Relaxed structures from a DFT study of N on Si's site in Si3N4 (P63/m)

They can include metastable forms and reference structures, such as a clean host or a free molecule. Learned potentials proposed many of the starting structures, and made any amorphous part.

A periodic cell (N97Si71, net moment 1 μB), relaxed in HSE06:
168
Lattice="0 -13.173 0 11.4082 -6.5865 0 -3.8027 6.5865 11.6245" pbc="T T T"
Si 11.169 -17.079 0.713
N 8.632 -15.36 0.73
Si 5.394 -14.661 0.739
Si 10.028 -14.325 0.725
N 5.179 -12.926 0.737
N 1.342 -11.205 0.699
N 8.982 -11.197 0.726
Si 7.393 -10.504 0.725
N 0.008 -8.78 0.723
N 7.544 -8.786 0.741
Si 1.606 -8.138 0.671
Si 9.157 -8.113 0.731
N 1.453 -6.409 0.725
N 9.002 -6.385 0.729
N 5.168 -4.611 0.75
Si 3.591 -3.894 0.735
N 1.022 -2.16 0.729
N 3.805 -2.174 0.738
Si 2.425 -1.137 0.73
N 4.633 -8.874 0.812
Si 6.116 -7.793 0.833
N 3.8 -9.394 1.865
N 3.758 -10.788 2.045
N 2.546 -8.729 2.071
N 10.386 -17.576 2.175
Si 7.825 -15.841 2.189
N 6.248 -15.103 2.183
N 10.021 -13.374 2.173
N 2.427 -13.317 2.176
Si 5.18 -11.925 2.161
Si 2.166 -11.601 2.159
Si 9.823 -11.647 2.181
N 6.6 -10.982 2.18
N 10.033 -8.564 2.166
N 6.164 -6.793 2.222
Si 1.407 -5.445 2.174
Si 8.981 -5.429 2.181
Si 6.007 -5.069 2.201
N 0.019 -4.403 2.176
N 2.786 -4.391 2.185
N 7.6 -4.385 2.189
Si 0.216 -2.677 2.175
N 8.663 -15.341 3.629
Si 5.392 -14.644 3.62
Si 10.081 -14.327 3.621
N 5.158 -12.907 3.598
N 1.381 -11.193 3.635
N 8.983 -11.198 3.627
Si -0.207 -10.49 3.628
Si 7.394 -10.461 3.64
N 0.072 -8.78 3.584
N 7.645 -8.759 3.639
Si 1.708 -8.172 3.62
Si 9.22 -8.097 3.63
N 1.494 -6.431 3.601
N 9.037 -6.369 3.633
Si 3.602 -3.89 3.637
N 1.029 -2.157 3.62
N 3.807 -2.167 3.628
Si 2.428 -1.124 3.635
Si 6.22 -7.751 3.696
N 5.186 -4.591 3.652
N 4.932 -8.765 3.779
Si 5.184 -11.997 5.082
Si 2.223 -11.641 5.097
N 3.806 -10.975 5.081
N 6.611 -11.019 5.087
Si 4.074 -9.253 5.086
N 2.452 -8.594 5.102
N -1.374 -6.796 5.076
N 6.265 -6.75 5.131
Si 1.412 -5.459 5.064
Si 8.986 -5.417 5.083
Si -1.578 -5.068 5.072
Si 6.031 -5.048 5.103
N 0.027 -4.408 5.056
N 2.791 -4.403 5.083
N 7.618 -4.357 5.087
Si 0.232 -2.684 5.076
Si 7.828 -2.644 5.078
N -1.348 -1.97 5.08
N 6.244 -1.918 5.068
N 2.384 -0.197 5.099
N -1.012 2.191 5.081
N 8.624 -15.33 6.54
N 5.2 -12.961 6.531
N 8.992 -11.208 6.527
Si -0.206 -10.499 6.541
Si 7.401 -10.501 6.534
N 0.006 -8.785 6.531
N 7.613 -8.784 6.54
Si 1.604 -8.123 6.534
Si 9.202 -8.104 6.519
Si -1.369 -7.741 6.534
N 1.43 -6.393 6.527
N 9.031 -6.374 6.533
N 5.184 -4.596 6.55
Si 3.595 -3.906 6.54
N 1.029 -2.188 6.54
N 3.805 -2.189 6.537
Si 5.395 -1.508 6.531
N 1.374 -11.209 6.551
N 4.826 -8.762 6.592
Si 6.224 -7.74 6.55
Si 2.422 -1.152 6.552
Si 5.174 -12.02 7.988
N 3.794 -10.985 8.005
N 6.584 -11.009 7.983
Si 4.008 -9.266 8.01
N 2.418 -8.57 8.003
N -1.402 -6.798 7.991
N 6.195 -6.789 8.01
Si 1.385 -5.441 7.978
Si -1.594 -5.075 7.981
Si 6.014 -5.066 7.998
N -0.001 -4.402 7.978
N 2.784 -4.414 7.99
N 7.606 -4.387 7.993
Si 0.208 -2.688 7.982
Si 7.811 -2.67 7.988
N -1.374 -1.973 7.974
N 6.225 -1.965 7.989
N 2.376 -0.219 8.022
Si -2.421 1.159 7.986
Si 2.205 1.511 8.01
N -1.02 2.181 7.994
Si 7.377 -10.502 9.433
N 7.587 -8.785 9.435
Si 1.587 -8.111 9.449
Si -1.387 -7.752 9.44
N 1.408 -6.386 9.436
N -2.447 -4.627 9.428
Si 3.587 -3.916 9.445
Si -2.235 -1.52 9.405
Si 5.383 -1.525 9.444
N -2.391 0.206 9.439
N 5.194 0.2 9.446
N -2.797 4.413 9.446
N -0.004 -8.788 9.452
N 4.808 -8.774 9.47
Si 6.205 -7.745 9.45
N 5.176 -4.613 9.452
N 1.007 -2.212 9.456
N 3.79 -2.199 9.456
Si 2.397 -1.175 9.479
N 1.365 1.949 9.466
Si -0.212 2.67 9.451
N -1.404 -1.998 10.843
Si 5.165 -12.026 10.899
N 3.772 -11.003 10.911
N 6.563 -10.995 10.888
Si 3.997 -9.278 10.913
N 2.423 -8.538 10.914
N -1.425 -6.802 10.89
N 6.196 -6.791 10.902
Si 1.37 -5.436 10.882
Si -1.624 -5.089 10.876
Si 6.017 -5.065 10.9
N -0.033 -4.426 10.869
N 2.771 -4.413 10.897
N 7.612 -4.394 10.91
Si 0.15 -2.726 10.867
Si 7.808 -2.67 10.904
N 6.208 -1.982 10.905
Si -2.413 1.149 10.898
Si 2.178 1.48 10.93
N -1.02 2.182 10.908
N 2.279 -0.27 10.968

A periodic cell (N97Si71, charge +2, net moment 1 μB), relaxed in HSE06:
168
Lattice="0 -13.173 0 11.4082 -6.5865 0 -3.8027 6.5865 11.6245" pbc="T T T"
Si 11.129 -17.026 0.728
N 8.643 -15.348 0.729
Si 5.444 -14.685 0.725
Si 10.022 -14.295 0.735
N 5.208 -12.968 0.723
N 8.986 -11.189 0.733
N 1.332 -11.102 0.726
Si 7.394 -10.5 0.726
N 4.822 -8.781 0.724
N 7.603 -8.787 0.718
N -0.012 -8.747 0.733
Si 1.591 -8.107 0.728
Si 9.175 -8.096 0.724
Si 6.221 -7.747 0.716
N 1.413 -6.38 0.727
N 9.013 -6.378 0.727
N 5.188 -4.723 0.718
Si 3.64 -3.979 0.723
N 3.902 -2.278 0.726
N 1.048 -1.932 0.725
N 1.775 -0.817 0.725
N 2.127 -13.428 1.899
Si 2.179 -11.561 2.125
N 0.018 -4.355 2.136
N 10.369 -17.571 2.18
Si 7.838 -15.85 2.183
N 6.267 -15.117 2.182
N 10.011 -13.358 2.2
Si 5.197 -12.022 2.171
Si 9.817 -11.64 2.185
N 3.79 -11.004 2.163
N 6.589 -11.001 2.181
Si 4.015 -9.265 2.182
N 2.425 -8.571 2.182
N 10.039 -8.531 2.17
N 6.21 -6.814 2.181
Si 1.388 -5.433 2.173
Si 8.976 -5.432 2.183
Si 6.027 -5.093 2.177
N 2.783 -4.41 2.164
N 7.604 -4.39 2.181
Si 0.18 -2.661 2.227
N 3.794 -2.179 3.487
N 8.638 -15.345 3.638
Si 5.408 -14.679 3.612
N 5.178 -12.964 3.621
N 1.358 -11.243 3.595
N 8.994 -11.196 3.644
Si -0.229 -10.495 3.632
Si 7.4 -10.503 3.638
N 0.006 -8.784 3.645
N 4.822 -8.778 3.633
N 7.611 -8.789 3.629
Si 1.593 -8.102 3.636
Si 9.189 -8.097 3.643
Si 6.226 -7.753 3.634
N 1.405 -6.374 3.626
N 9.018 -6.377 3.637
N 5.183 -4.614 3.623
Si 3.6 -3.924 3.607
N 0.997 -2.185 3.636
Si 2.38 -1.207 3.555
Si 10.036 -14.321 3.655
N 2.387 -0.222 4.988
Si 5.178 -12.014 5.082
Si 2.211 -11.662 5.057
N 3.794 -10.979 5.071
N 6.591 -11.009 5.087
Si 4.009 -9.261 5.09
N 2.422 -8.557 5.089
N -1.399 -6.796 5.123
N 6.196 -6.796 5.082
Si 1.385 -5.427 5.081
Si 8.985 -5.427 5.092
Si -1.592 -5.074 5.105
Si 6.016 -5.07 5.083
N -0.001 -4.393 5.08
N 2.785 -4.393 5.065
N 7.605 -4.385 5.09
Si 0.191 -2.683 5.107
Si 7.817 -2.669 5.08
N -1.379 -1.967 5.088
N 6.222 -1.967 5.069
N -1.019 2.182 5.09
N 8.619 -15.337 6.542
N 5.199 -12.965 6.531
N 1.372 -11.223 6.513
Si -0.207 -10.501 6.542
Si 7.395 -10.504 6.544
N 4.815 -8.762 6.541
N 7.604 -8.787 6.538
Si 1.594 -8.1 6.546
Si 9.19 -8.102 6.545
Si 6.221 -7.744 6.538
N 1.41 -6.374 6.537
N 9.02 -6.375 6.546
N 5.179 -4.617 6.536
Si 3.596 -3.914 6.527
N 1.017 -2.172 6.531
N 3.801 -2.195 6.486
Si 5.389 -1.513 6.523
Si 2.421 -1.157 6.492
N 8.981 -11.221 6.565
N 0.003 -8.782 6.588
Si -1.378 -7.744 6.583
Si 5.178 -12.015 7.986
N 3.798 -10.975 7.986
N 6.587 -11.003 7.996
Si 4.013 -9.259 7.997
N 2.417 -8.556 8.005
N 6.199 -6.793 7.991
Si 1.38 -5.425 7.989
Si -1.589 -5.075 8.019
Si 6.012 -5.072 7.99
N -0.005 -4.39 7.997
N 2.788 -4.413 7.985
N 7.605 -4.391 8.004
Si 0.208 -2.672 7.989
Si 7.795 -2.682 7.965
N -1.377 -1.97 7.995
N 6.224 -1.965 7.98
N 2.394 -0.213 7.955
Si -2.417 1.16 7.997
Si 2.212 1.515 7.973
N -1.017 2.195 8.005
N -1.41 -6.808 8.088
N 4.834 -8.764 9.444
Si 6.231 -7.737 9.446
N 1.38 -6.375 9.449
N 5.191 -4.604 9.448
Si 3.598 -3.914 9.437
N 1.022 -2.188 9.44
N 3.809 -2.201 9.425
Si -2.211 -1.516 9.447
Si 5.386 -1.51 9.428
Si 2.425 -1.164 9.417
N 5.21 0.209 9.441
N 1.378 1.967 9.436
N -2.807 4.404 9.437
Si 7.376 -10.497 9.45
N 7.611 -8.785 9.452
Si 1.606 -8.092 9.461
Si -1.422 -7.793 9.52
N -2.442 -4.657 9.481
N -2.397 0.212 9.453
Si -0.202 2.662 9.463
N -0.008 -8.765 9.588
Si 7.786 -2.66 10.847
Si 5.173 -12.019 10.895
N 3.801 -10.977 10.896
N 6.567 -10.987 10.901
Si 4.034 -9.265 10.897
N 2.463 -8.532 10.893
N 6.207 -6.771 10.898
Si 1.395 -5.435 10.901
Si 6.014 -5.052 10.905
N -0.012 -4.417 10.907
N 2.786 -4.412 10.893
N 7.624 -4.353 10.946
Si 0.213 -2.677 10.892
N -1.377 -1.984 10.899
N 6.236 -1.944 10.901
N 2.408 -0.227 10.873
Si -2.414 1.154 10.905
Si 2.224 1.493 10.884
N -1.019 2.177 10.907
Si -1.623 -4.973 10.951
N -1.675 -6.841 11.177

A periodic cell (N97Si71, charge -5), relaxed in HSE06:
168
Lattice="0 -13.173 0 11.4082 -6.5865 0 -3.8027 6.5865 11.6245" pbc="T T T"
N 3.76 -12.917 0.226
Si 2.637 -14.23 0.645
N 8.633 -15.375 0.724
Si 10.002 -14.358 0.724
N 8.967 -11.215 0.728
N 1.445 -11.146 0.746
Si -0.15 -10.515 0.724
Si 7.373 -10.505 0.713
N 0.005 -8.784 0.725
N 7.606 -8.781 0.731
N 4.821 -8.704 0.727
Si 1.58 -8.081 0.721
Si 9.211 -8.125 0.728
Si 6.244 -7.708 0.727
N 1.355 -6.372 0.727
N 9.061 -6.403 0.73
N 5.161 -4.698 0.73
Si 3.592 -3.889 0.732
N 0.962 -2.159 0.729
N 5.115 -12.725 0.785
N 3.667 -2.304 0.768
Si 0.225 -2.668 2.145
N 10.435 -17.611 2.175
Si 7.771 -15.836 2.184
N 2.295 -13.382 2.243
N 9.991 -13.389 2.179
Si 2.235 -11.68 2.182
Si 9.815 -11.663 2.179
N 6.605 -10.968 2.208
Si 4.007 -9.222 2.178
N 10.012 -8.586 2.197
N 2.437 -8.495 2.172
N 6.238 -6.779 2.194
Si 1.371 -5.431 2.183
Si 9.014 -5.437 2.17
Si 6.034 -5.022 2.17
N 2.802 -4.511 2.205
N -0.014 -4.399 2.197
N 7.65 -4.419 2.173
N 6.273 -15.268 2.346
Si 5.172 -11.949 2.256
N 3.788 -10.91 2.279
N 8.695 -15.402 3.648
Si 5.405 -14.709 3.578
Si 10.032 -14.345 3.63
N 8.981 -11.209 3.644
Si -0.195 -10.501 3.63
N 0.016 -8.784 3.622
N 4.821 -8.728 3.642
Si 1.592 -8.097 3.626
Si 9.202 -8.109 3.637
Si 6.234 -7.724 3.635
N 1.367 -6.385 3.644
N 9.039 -6.386 3.635
N 5.166 -4.654 3.642
Si 3.593 -3.907 3.61
N 1.005 -2.205 3.64
Si 2.409 -1.171 3.62
N 5.197 -12.947 3.676
N 1.389 -11.177 3.652
Si 7.406 -10.491 3.652
N 7.609 -8.775 3.665
N 3.787 -2.2 3.696
Si 5.18 -12.019 5.111
Si 2.211 -11.653 5.087
N 3.804 -10.967 5.124
N 6.59 -10.988 5.108
Si 4.01 -9.252 5.092
N 2.43 -8.541 5.073
N -1.42 -6.796 5.08
N 6.214 -6.792 5.101
Si 1.377 -5.427 5.082
Si 8.983 -5.422 5.075
Si -1.59 -5.073 5.096
Si 6.009 -5.065 5.079
N -0.006 -4.393 5.088
N 2.781 -4.414 5.084
N 7.598 -4.389 5.075
Si 0.213 -2.681 5.081
Si 7.79 -2.657 5.051
N -1.376 -1.976 5.094
N 6.222 -1.94 5.125
N 2.378 -0.203 5.093
N -1.01 2.163 5.084
N 8.612 -15.372 6.525
N 1.373 -11.196 6.542
N 8.99 -11.194 6.543
Si -0.214 -10.496 6.541
N -0.012 -8.78 6.504
N 4.814 -8.755 6.544
Si 1.583 -8.099 6.531
Si 9.199 -8.105 6.541
Si 6.219 -7.751 6.546
Si -1.404 -7.75 6.533
N 1.401 -6.374 6.523
N 9.014 -6.382 6.525
N 5.162 -4.632 6.535
Si 3.585 -3.9 6.529
N 1.02 -2.164 6.534
Si 5.394 -1.507 6.546
Si 2.427 -1.142 6.535
N 5.209 -12.951 6.572
Si 7.406 -10.503 6.561
N 7.608 -8.783 6.553
N 3.801 -2.187 6.555
N 0.014 -4.381 7.938
N 7.581 -4.424 7.945
Si 5.187 -11.996 8.019
N 3.805 -10.958 8.006
N 6.615 -11.009 8.013
Si 3.981 -9.228 8.023
N 2.403 -8.538 7.952
N -1.458 -6.796 7.962
N 6.194 -6.806 7.994
Si 1.387 -5.435 7.989
Si -1.586 -5.061 8.026
Si 5.997 -5.088 7.986
N 2.783 -4.392 7.98
Si 0.222 -2.67 7.991
Si 7.793 -2.713 7.967
N 6.221 -1.98 7.993
N -1.362 -1.949 7.987
N 2.431 -0.179 7.976
Si -2.427 1.155 7.982
Si 2.212 1.544 8.001
N -1.021 2.163 7.984
N -0.056 -8.76 9.398
N 4.877 -8.797 9.429
Si -1.487 -7.763 9.431
Si 6.234 -7.77 9.449
N 1.419 -6.364 9.411
N 5.17 -4.629 9.436
Si 3.584 -3.909 9.447
N 3.805 -2.188 9.43
N 1.023 -2.074 9.411
Si -2.211 -1.512 9.442
Si 5.399 -1.524 9.447
Si 2.451 -1.113 9.438
N -2.437 0.205 9.422
N 1.356 1.948 9.436
N -2.807 4.283 9.4
Si 7.472 -10.528 9.468
N 7.626 -8.792 9.451
Si 1.576 -8.114 9.505
N -2.351 -4.565 9.465
N 5.233 0.203 9.451
Si -0.223 2.698 9.466
N 2.446 -8.699 10.731
N 0.032 -4.221 10.723
N -1.913 -6.846 10.767
Si 5.216 -12.019 10.911
N 3.849 -11.001 10.907
N 6.638 -11.026 10.907
Si 3.955 -9.244 10.889
N 6.192 -6.805 10.896
Si 1.291 -5.416 10.884
Si 6.009 -5.08 10.897
N 2.787 -4.401 10.88
N 7.587 -4.404 10.888
Si 7.828 -2.667 10.924
Si 0.218 -2.577 10.867
N 6.209 -1.999 10.887
N -1.359 -1.866 10.898
N 2.437 -0.182 10.891
Si -2.432 1.157 10.89
Si 2.229 1.578 10.909
N -1.005 2.089 10.88
Si -1.397 -5.193 11.012

A periodic cell (N97Si71, charge -3), relaxed in HSE06:
168
Lattice="0 -13.173 0 11.4082 -6.5865 0 -3.8027 6.5865 11.6245" pbc="T T T"
N 8.644 -15.353 0.723
Si 5.35 -14.714 0.728
Si 10.027 -14.305 0.723
N 5.265 -12.96 0.732
N 8.98 -11.193 0.723
Si -0.199 -10.492 0.743
Si 7.385 -10.507 0.733
N -0.004 -8.765 0.731
N 4.812 -8.761 0.714
N 7.599 -8.789 0.737
Si 1.586 -8.081 0.727
Si 9.201 -8.117 0.716
Si 6.223 -7.75 0.725
N 1.378 -6.361 0.719
N 9.006 -6.384 0.727
N 5.172 -4.733 0.727
Si 3.617 -3.853 0.719
N 3.921 -2.274 0.693
N 1.066 -2.189 0.722
N 1.38 -11.155 0.763
N 10.385 -17.569 2.194
Si 7.816 -15.841 2.173
N 6.273 -15.107 2.191
N 9.994 -13.35 2.178
Si 5.135 -12.029 2.178
Si 2.227 -11.681 2.223
Si 9.84 -11.613 2.171
N 6.576 -10.996 2.187
N 3.81 -10.924 2.183
Si 4.012 -9.24 2.179
N 2.436 -8.507 2.18
N 10.041 -8.538 2.181
N 6.218 -6.812 2.189
Si 1.389 -5.401 2.17
Si 8.991 -5.428 2.178
Si 6.013 -5.084 2.168
N 2.804 -4.431 2.179
N 7.608 -4.392 2.179
N 0.019 -4.345 2.172
Si 0.266 -2.602 2.163
N 2.515 -13.263 2.341
N 8.639 -15.349 3.627
Si 5.394 -14.689 3.616
Si 10.021 -14.305 3.627
N 5.255 -12.959 3.647
N 8.988 -11.192 3.635
Si -0.207 -10.473 3.645
Si 7.392 -10.503 3.628
N -0.009 -8.753 3.631
N 7.615 -8.786 3.648
N 4.822 -8.742 3.64
Si 1.587 -8.089 3.631
Si 9.208 -8.104 3.628
Si 6.237 -7.746 3.639
N 1.388 -6.366 3.631
N 9.016 -6.377 3.636
N 5.18 -4.629 3.627
Si 3.594 -3.893 3.612
Si 2.448 -1.108 3.589
N 1.379 -11.108 3.672
N 1.033 -2.16 3.657
N 3.819 -2.197 3.68
Si 5.185 -12.02 5.084
Si 2.207 -11.671 5.079
N 3.804 -10.978 5.092
N 6.59 -10.99 5.094
Si 4.009 -9.264 5.081
N 2.434 -8.532 5.086
N -1.421 -6.782 5.088
N 6.207 -6.792 5.091
Si 1.378 -5.424 5.082
Si 8.987 -5.425 5.085
Si -1.591 -5.056 5.092
Si 6.011 -5.064 5.075
N -0.002 -4.384 5.096
N 2.785 -4.416 5.08
N 7.604 -4.389 5.074
Si 0.225 -2.663 5.08
Si 7.815 -2.669 5.067
N -1.373 -1.968 5.091
N 6.233 -1.97 5.083
N 2.384 -0.212 5.137
N -1.023 2.183 5.095
N 8.623 -15.353 6.514
N 5.221 -12.969 6.543
N 1.383 -11.196 6.55
N 8.978 -11.202 6.55
Si -0.204 -10.502 6.548
Si 7.396 -10.497 6.545
N 0 -8.782 6.527
N 4.822 -8.766 6.535
N 7.607 -8.78 6.547
Si 1.591 -8.104 6.541
Si 9.2 -8.104 6.539
Si -1.385 -7.741 6.541
Si 6.223 -7.744 6.54
N 1.398 -6.379 6.537
N 9.018 -6.382 6.534
N 5.166 -4.626 6.529
Si 3.581 -3.914 6.532
Si 5.389 -1.526 6.53
N 1.014 -2.19 6.557
N 3.797 -2.201 6.557
Si 2.412 -1.157 6.55
N 7.591 -4.417 7.943
Si 5.187 -12.022 7.995
N 3.805 -10.983 7.992
N 6.587 -10.993 7.998
Si 4.015 -9.264 7.993
N 2.437 -8.546 7.99
N -1.406 -6.798 7.991
N 6.182 -6.798 7.989
Si 1.363 -5.439 7.998
Si -1.605 -5.078 8.017
Si 6.001 -5.074 7.983
N -0.014 -4.397 7.995
N 2.774 -4.427 7.986
Si 0.199 -2.686 7.998
Si 7.809 -2.705 7.958
N -1.378 -1.961 7.996
N 6.222 -1.986 7.979
N 2.375 -0.214 8.012
Si -2.421 1.154 7.993
Si 2.208 1.514 8.001
N -1.007 2.156 7.994
N -2.751 4.315 9.349
N 0.008 -8.785 9.408
N 4.841 -8.776 9.437
N 7.603 -8.772 9.449
N 1.384 -6.386 9.449
N 5.164 -4.625 9.432
Si 3.58 -3.922 9.441
N 3.78 -2.208 9.423
Si 5.375 -1.54 9.437
N -2.413 0.211 9.444
N 5.219 0.197 9.442
Si 7.4 -10.492 9.457
Si 1.593 -8.114 9.462
Si -1.412 -7.79 9.452
Si 6.224 -7.731 9.452
N -2.427 -4.593 9.459
N 1.001 -2.206 9.459
Si -2.214 -1.508 9.453
Si 2.402 -1.175 9.451
N 1.385 1.971 9.452
Si -0.212 2.675 9.467
Si 5.193 -12.022 10.901
N 3.81 -10.982 10.894
N 6.588 -10.988 10.907
Si 4.018 -9.258 10.896
N 2.481 -8.51 10.882
N -1.746 -6.892 10.89
N 6.192 -6.766 10.894
Si 1.373 -5.453 10.92
Si 6.046 -5.013 10.89
N -0.044 -4.456 10.903
N 2.768 -4.405 10.894
N 7.61 -4.329 10.861
Si 0.181 -2.728 10.907
N -1.377 -1.96 10.902
N 6.149 -2.04 10.875
N 2.412 -0.226 10.889
Si -2.441 1.205 10.894
Si 2.213 1.502 10.91
N -0.998 2.137 10.894
Si -3.555 4.086 10.889
Si -1.661 -5.158 10.96
N -2.943 5.731 11.555

A periodic cell (N97Si71, charge -2, net moment 1 μB), relaxed in HSE06:
168
Lattice="0 -13.173 0 11.4082 -6.5865 0 -3.8027 6.5865 11.6245" pbc="T T T"
N 8.637 -15.358 0.722
Si 5.337 -14.715 0.72
Si 10.022 -14.322 0.717
N 5.262 -12.96 0.722
N 8.976 -11.195 0.733
N 1.395 -11.129 0.685
Si -0.2 -10.493 0.709
Si 7.379 -10.503 0.719
N -0.005 -8.769 0.718
N 4.821 -8.75 0.745
N 7.608 -8.787 0.731
Si 1.59 -8.101 0.724
Si 9.199 -8.106 0.743
Si 6.231 -7.742 0.732
N 1.393 -6.378 0.728
N 9.01 -6.38 0.732
N 5.171 -4.73 0.725
Si 3.626 -3.854 0.729
N 3.893 -2.264 0.759
N 0.988 -2.074 0.879
N 1.114 -0.676 1.132
N 2.024 -13.451 2.135
Si 2.152 -11.679 2.123
N 10.397 -17.587 2.169
Si 7.811 -15.842 2.177
N 6.266 -15.106 2.19
N 9.975 -13.389 2.177
Si 5.184 -12.041 2.157
Si 9.797 -11.669 2.184
N 3.772 -11.032 2.18
N 6.572 -10.987 2.184
Si 3.998 -9.301 2.175
N 2.429 -8.556 2.178
N 9.993 -8.585 2.217
N 6.219 -6.808 2.197
Si 1.392 -5.439 2.182
Si 8.989 -5.428 2.18
Si 6.015 -5.082 2.169
N -0.017 -4.425 2.195
N 2.784 -4.44 2.178
N 7.608 -4.392 2.183
Si 0.161 -2.724 2.246
N 8.635 -15.374 3.639
Si 5.385 -14.702 3.613
Si 10.02 -14.34 3.625
N 5.187 -12.973 3.627
N 1.379 -11.177 3.618
N 8.966 -11.214 3.637
Si -0.211 -10.498 3.624
Si 7.382 -10.504 3.635
N -0.002 -8.783 3.621
N 4.811 -8.788 3.629
Si 1.591 -8.114 3.631
Si 6.209 -7.756 3.638
N 1.401 -6.391 3.638
N 9.014 -6.382 3.64
N 5.178 -4.617 3.627
Si 3.585 -3.914 3.608
N 3.785 -2.195 3.641
Si 2.363 -1.216 3.578
N 7.59 -8.79 3.662
Si 9.176 -8.109 3.657
N 0.987 -2.246 3.679
N 2.372 -0.222 5.037
Si 5.173 -12.026 5.079
Si 2.2 -11.666 5.06
N 3.793 -10.987 5.089
N 6.577 -11.004 5.087
Si 4.006 -9.273 5.087
N 2.429 -8.557 5.085
N -1.422 -6.805 5.068
N 6.178 -6.795 5.086
Si 1.382 -5.437 5.087
Si 8.984 -5.429 5.09
Si -1.605 -5.085 5.091
Si 6.007 -5.066 5.079
N -0.014 -4.412 5.105
N 2.787 -4.416 5.081
N 7.6 -4.397 5.09
Si 0.189 -2.699 5.125
Si 7.811 -2.679 5.09
N -1.389 -1.973 5.109
N 6.227 -1.968 5.082
N -1.017 2.169 5.082
N 8.624 -15.362 6.54
N 5.211 -12.968 6.538
N 1.375 -11.217 6.526
N 8.975 -11.202 6.533
Si -0.207 -10.5 6.538
Si 7.394 -10.5 6.539
N 0.004 -8.787 6.509
N 4.822 -8.767 6.534
N 7.598 -8.778 6.55
Si 1.592 -8.108 6.542
Si -1.384 -7.748 6.528
Si 6.216 -7.738 6.542
N 1.421 -6.381 6.538
N 9.004 -6.373 6.547
N 5.182 -4.605 6.537
Si 3.592 -3.907 6.532
N 3.805 -2.191 6.533
Si 5.4 -1.521 6.539
Si 2.422 -1.153 6.512
Si 9.189 -8.099 6.558
N 1.017 -2.176 6.552
N -1.415 -6.799 7.94
Si 5.183 -12.014 7.991
N 3.804 -10.975 7.988
N 6.578 -10.986 7.987
Si 4.015 -9.258 7.994
N 2.438 -8.556 7.984
N 6.183 -6.775 7.987
Si 1.388 -5.429 7.995
Si -1.594 -5.084 8.001
Si 6.021 -5.045 7.994
N 0.003 -4.387 7.991
N 2.792 -4.399 7.986
N 7.612 -4.373 8.009
Si 0.21 -2.673 8.009
Si 7.839 -2.652 8.025
N 6.242 -1.959 7.996
N -1.369 -1.943 8.003
N 2.412 -0.205 7.97
Si -2.417 1.171 8.002
Si 2.212 1.52 7.987
N -1.009 2.175 7.992
Si 7.398 -10.471 9.435
N 0.026 -8.782 9.389
N 4.834 -8.759 9.44
N 7.596 -8.749 9.448
Si 6.218 -7.715 9.448
N 1.467 -6.37 9.428
N -2.424 -4.523 9.408
N 3.82 -2.197 9.439
N 1.027 -2.145 9.442
Si 2.443 -1.153 9.431
N 5.215 0.21 9.444
N 1.38 1.953 9.442
Si 1.601 -8.099 9.452
Si -1.329 -7.682 9.484
N 5.196 -4.594 9.453
Si 3.592 -3.913 9.452
Si -2.215 -1.499 9.454
Si 5.409 -1.514 9.454
N -2.415 0.228 9.453
Si -0.2 2.696 9.457
N -2.761 4.446 9.47
N -1.219 -6.649 10.718
Si -1.558 -5.072 10.847
Si 5.188 -12.012 10.9
N 3.805 -10.978 10.894
N 6.585 -10.986 10.885
Si 4.008 -9.255 10.895
N 2.461 -8.529 10.885
N 6.2 -6.758 10.899
Si 1.332 -5.443 10.897
Si 6.043 -5.022 10.912
N 2.775 -4.407 10.892
N 0.02 -4.322 10.899
Si 0.222 -2.64 10.901
N -1.361 -1.923 10.898
N 6.247 -1.942 10.914
N 2.425 -0.223 10.889
Si -2.403 1.186 10.911
Si 2.212 1.503 10.903
N -1 2.17 10.897
N 7.638 -4.324 10.959
Si -3.537 4.001 10.953
